Relaxed structures: C2/c LuNbO4(110) on P-3m1 BaMg2Bi2(10-11)

3 cells of LuNbO4(110) on 2 of BaMg2Bi2(10-11), with [1-1-2] along [2-1-1-3]; the film is strained by +1.7% and −1.0% in the plane and −0.2% along its normal. The learned potential PET-MAD placed the film on the substrate, for up to three pairs of terminations. DFT then relaxed up to 6 Å on each side of the interface, with the rest of the substrate held and the rest of the film rigid, and the same atoms of each slab alone.

The interface (12 Ba, 24 Bi, 24 Lu, 24 Mg, 24 Nb and 96 O atoms), relaxed in r2SCAN+rVV10:
204
Lattice="2.4302 9.2601 0 -9.721 0 0 0 0 53.76" pbc="T T F"
Mg -7.295 4.896 6.986
Mg -2.434 4.896 6.986
Bi -4.862 6.357 7.276
Bi -0.002 6.357 7.276
Ba -7.292 8.946 7.562
Ba -2.431 8.946 7.562
Bi -7.293 2.222 7.806
Bi -2.432 2.222 7.806
Mg -4.862 3.629 8.707
Mg -0.002 3.629 8.707
Mg -4.859 6.782 10.211
Mg 0.001 6.782 10.211
Bi -7.291 8.273 11.065
Bi -2.431 8.273 11.065
Ba -7.291 1.607 11.347
Ba -2.43 1.607 11.347
Bi -4.861 4.191 11.604
Bi 0 4.191 11.604
Mg -7.291 5.658 12.43
Mg -2.43 5.658 12.43
Mg -7.291 8.728 14.014
Mg -2.43 8.728 14.014
Bi -7.291 0.936 14.84
Bi -2.43 0.936 14.84
Ba -4.86 3.52 15.096
Ba 0 3.52 15.096
Bi -7.291 6.104 15.353
Bi -2.43 6.104 15.353
Mg -4.861 7.572 16.179
Mg 0 7.572 16.179
Mg -7.291 1.382 17.763
Mg -2.43 1.382 17.763
Bi -4.86 2.849 18.589
Bi 0 2.849 18.589
Ba -7.291 5.433 18.846
Ba -2.43 5.433 18.846
Bi -4.86 8.017 19.102
Bi 0 8.017 19.102
Mg -4.861 0.225 19.928
Mg 0 0.225 19.928
Mg -4.86 3.295 21.512
Mg 0 3.295 21.512
Bi -7.291 4.763 22.338
Bi -2.43 4.763 22.338
Ba -4.887 7.335 22.634
Ba 0.032 7.35 22.616
Bi -4.896 0.666 22.809
Bi 0.008 0.641 22.905
Mg -7.34 2.147 23.62
Mg -2.428 2.054 23.627
Mg -2.417 5.197 25.198
Mg -7.272 5.315 25.293
Bi -4.709 6.515 26.178
Bi -0.01 6.761 26.161
Ba -2.517 9.228 26.164
Bi -7.329 2.677 26.52
Bi -2.417 2.238 26.552
Mg -0.258 4.032 26.979
Ba -6.963 9.005 27.033
Mg -4.764 3.025 28.198
O -4.784 0.925 28.895
O -0.528 3.962 28.985
O -6.437 7.091 29.021
Lu -2.597 0.385 29.345
Lu -4.25 6.434 29.259
Lu -8.133 3.324 29.42
O -3.738 4.294 29.46
O -7.71 1.193 29.671
O 0.27 7.514 29.702
O -0.455 0.178 29.782
O -6.013 3.178 29.856
O -2.122 6.183 29.9
Nb -1.94 4.003 30.188
Nb -6.006 0.781 30.336
Nb -7.729 7.015 30.302
O -2.325 2.154 30.526
O -3.891 8.196 30.494
O -7.946 5.149 30.571
O -5.195 5.88 31.107
O -1.292 9.028 31.086
O 0.496 2.75 31.161
Nb -9.344 0.889 31.34
Nb -1.276 7.132 31.318
Nb -5.305 4.042 31.422
O -1.239 4.706 31.819
O -6.925 7.861 31.84
O -5.3 1.694 31.875
O -7.658 0.544 32.211
O -3.649 3.695 32.228
O 0.366 6.754 32.218
O -1.03 0.714 32.569
Lu -3.167 1.479 32.595
O -6.702 3.804 32.624
Lu 0.866 4.533 32.602
O -2.624 6.897 32.605
Lu -4.788 7.612 32.586
O -8.819 2.587 33.73
O -4.781 5.667 33.704
O -0.726 8.781 33.711
Lu -6.66 1.846 33.761
Lu -2.594 4.958 33.754
Lu 1.435 8.04 33.752
O -2.126 2.711 34.169
O -7.798 5.796 34.168
O -3.749 8.871 34.179
O -4.506 1.65 34.453
O -0.455 4.736 34.453
O -6.126 7.823 34.453
Nb -0.444 2.296 34.966
Nb -6.115 5.383 34.966
Nb -2.064 8.469 34.966
O -0.591 0.468 35.282
O -6.261 3.555 35.282
O -2.211 6.642 35.282
O -7.653 1.251 35.672
O -3.603 4.338 35.672
O 0.448 7.425 35.672
Nb -3.76 2.511 35.985
Nb 0.291 5.598 35.985
Nb -5.38 8.685 35.985
O -3.747 0.061 36.503
O 0.303 3.148 36.503
O -5.367 6.235 36.503
O -2.082 2.099 36.793
O -7.753 5.186 36.793
O -3.702 8.273 36.793
Lu -7.262 2.95 37.205
Lu -3.212 6.036 37.205
Lu 0.839 9.123 37.205
O -5.065 2.237 37.276
O -1.015 5.324 37.276
O -6.685 8.411 37.276
O -7.262 0.996 38.31
O -3.212 4.083 38.31
O 0.839 7.169 38.31
Lu -5.063 0.288 38.382
Lu -1.013 3.375 38.382
Lu -6.684 6.462 38.382
O -0.529 1.136 38.8
O -6.2 4.222 38.8
O -2.149 7.309 38.8
O -2.909 0.083 39.087
O -8.58 3.17 39.087
O -4.53 6.256 39.087
Nb -8.569 0.729 39.601
Nb -4.518 3.816 39.601
Nb -0.468 6.903 39.601
O -4.665 1.988 39.917
O -0.615 5.075 39.917
O -6.285 8.162 39.917
O -2.006 2.771 40.307
O -7.677 5.858 40.307
O -3.626 8.945 40.307
Nb -2.163 0.945 40.62
Nb -7.834 4.031 40.62
Nb -3.784 7.118 40.62
O -7.822 1.581 41.138
O -3.771 4.668 41.138
O 0.279 7.755 41.138
O -0.486 0.533 41.428
O -6.157 3.62 41.428
O -2.106 6.706 41.428
O -3.513 0.628 41.84
O 0.538 3.715 41.84
O -5.133 6.802 41.84
Lu -5.659 1.39 41.861
Lu -1.609 4.476 41.861
Lu -7.279 7.563 41.861
Lu -9.149 1.783 43.016
O -1.603 2.533 43.031
Lu -5.099 4.869 43.016
O -7.274 5.62 43.031
Lu -1.048 7.956 43.016
O -3.223 8.706 43.031
O -4.625 2.664 43.433
O -0.574 5.75 43.433
O -6.245 8.837 43.433
O -7.037 1.58 43.852
O -2.986 4.667 43.852
O 1.064 7.753 43.852
Nb -2.95 2.417 44.316
Nb 1.1 5.504 44.316
Nb -4.57 8.59 44.316
O -3.054 0.521 44.441
O -8.725 3.608 44.441
O -4.674 6.694 44.441
O -0.244 1.171 45.111
O -5.915 4.258 45.111
O -1.865 7.345 45.111
Nb -6.219 2.388 45.441
Nb -2.169 5.475 45.441
Nb 1.881 8.562 45.441
O -6.123 0.152 45.788
O -2.073 3.239 45.788
O -7.743 6.326 45.788
O -4.466 2.044 46.106
O -0.416 5.13 46.106
O -6.087 8.217 46.106
Lu 0.096 2.998 46.188
Lu -5.574 6.085 46.188
Lu -1.524 9.171 46.188
O -7.524 2.565 46.721
O -3.473 5.651 46.721
O 0.577 8.738 46.721

The strained slab of C2/c LuNbO4(110) alone (24 Lu, 24 Nb and 96 O atoms), relaxed in r2SCAN+rVV10:
144
Lattice="2.4302 9.2601 0 -9.721 0 0 0 0 32" pbc="T T F"
O -4.759 0.668 7.148
O -0.709 3.755 7.148
O -6.379 6.841 7.148
Lu -2.657 0.212 7.66
O -7.821 1.187 7.745
Lu -8.328 3.299 7.66
O -3.77 4.274 7.745
Lu -4.277 6.386 7.66
O 0.28 7.36 7.745
O -6.168 3.077 8.059
O -2.118 6.164 8.059
O 1.932 9.251 8.059
Nb -6.069 0.824 8.422
Nb -2.018 3.91 8.422
Nb -7.689 6.997 8.422
O -2.327 2.031 8.718
O -7.997 5.118 8.718
O -3.947 8.205 8.718
O 0.484 2.712 9.391
O -5.187 5.799 9.391
O -1.136 8.886 9.391
Nb -9.343 0.81 9.53
Nb -5.293 3.897 9.53
Nb -1.242 6.984 9.53
O -5.25 1.646 9.997
O -1.2 4.733 9.997
O -6.871 7.819 9.997
O -7.651 0.551 10.386
O -3.601 3.638 10.386
O 0.45 6.725 10.386
O -0.983 0.687 10.803
Lu -3.142 1.428 10.804
O -6.654 3.774 10.803
Lu 0.908 4.514 10.804
O -2.603 6.861 10.803
Lu -4.762 7.601 10.804
Lu -6.634 1.828 11.952
O -8.779 2.579 11.952
Lu -2.584 4.915 11.952
O -4.728 5.666 11.952
Lu 1.467 8.002 11.952
O -0.678 8.752 11.952
O -2.1 2.684 12.369
O -7.77 5.771 12.369
O -3.72 8.857 12.369
O -4.477 1.625 12.656
O -0.427 4.712 12.656
O -6.097 7.798 12.656
Nb -0.416 2.271 13.17
Nb -6.086 5.358 13.17
Nb -2.036 8.444 13.17
O -0.562 0.443 13.486
O -6.233 3.53 13.486
O -2.183 6.617 13.486
O -7.624 1.226 13.876
O -3.574 4.313 13.876
O 0.476 7.4 13.876
Nb -3.731 2.486 14.189
Nb 0.319 5.573 14.189
Nb -5.351 8.66 14.189
O -3.719 0.036 14.707
O 0.332 3.123 14.707
O -5.339 6.21 14.707
O -2.054 2.075 14.997
O -7.724 5.161 14.997
O -3.674 8.248 14.997
Lu -7.233 2.925 15.409
Lu -3.183 6.011 15.409
Lu 0.867 9.098 15.409
O -5.036 2.212 15.48
O -0.986 5.299 15.48
O -6.657 8.386 15.48
O -7.234 0.971 16.513
O -3.183 4.058 16.513
O 0.867 7.144 16.513
Lu -5.035 0.263 16.585
Lu -0.984 3.35 16.585
Lu -6.655 6.437 16.585
O -0.501 1.111 17.003
O -6.171 4.197 17.003
O -2.121 7.284 17.003
O -2.881 0.058 17.291
O -8.551 3.145 17.291
O -4.501 6.232 17.291
Nb -8.54 0.705 17.804
Nb -4.49 3.791 17.804
Nb -0.439 6.878 17.804
O -4.637 1.964 18.12
O -0.586 5.05 18.12
O -6.257 8.137 18.12
O -1.978 2.747 18.51
O -7.648 5.833 18.51
O -3.598 8.92 18.51
Nb -2.135 0.92 18.823
Nb -7.805 4.006 18.823
Nb -3.755 7.093 18.823
O -7.793 1.556 19.341
O -3.743 4.643 19.341
O 0.308 7.73 19.341
O -0.458 0.508 19.631
O -6.128 3.595 19.631
O -2.078 6.681 19.631
O -3.484 0.604 20.043
O 0.566 3.69 20.043
O -5.104 6.777 20.043
Lu -5.63 1.365 20.065
Lu -1.58 4.452 20.065
Lu -7.251 7.538 20.065
Lu -9.121 1.758 21.22
O -1.575 2.508 21.234
Lu -5.07 4.845 21.22
O -7.245 5.595 21.234
Lu -1.02 7.931 21.22
O -3.195 8.681 21.234
O -4.596 2.639 21.636
O -0.546 5.726 21.636
O -6.216 8.812 21.636
O -7.008 1.555 22.055
O -2.958 4.642 22.055
O 1.093 7.729 22.055
Nb -2.922 2.392 22.52
Nb 1.129 5.479 22.52
Nb -4.542 8.565 22.52
O -3.026 0.496 22.644
O -8.696 3.583 22.644
O -4.646 6.67 22.644
O -0.216 1.147 23.315
O -5.887 4.233 23.315
O -1.836 7.32 23.315
Nb -6.191 2.364 23.645
Nb -2.14 5.45 23.645
Nb 1.91 8.537 23.645
O -6.095 0.128 23.992
O -2.044 3.214 23.992
O -7.715 6.301 23.992
O -4.438 2.019 24.309
O -0.388 5.106 24.309
O -6.058 8.192 24.309
Lu 0.125 2.973 24.391
Lu -5.546 6.06 24.391
Lu -1.495 9.146 24.391
O -7.495 2.54 24.924
O -3.445 5.627 24.924
O 0.606 8.713 24.924
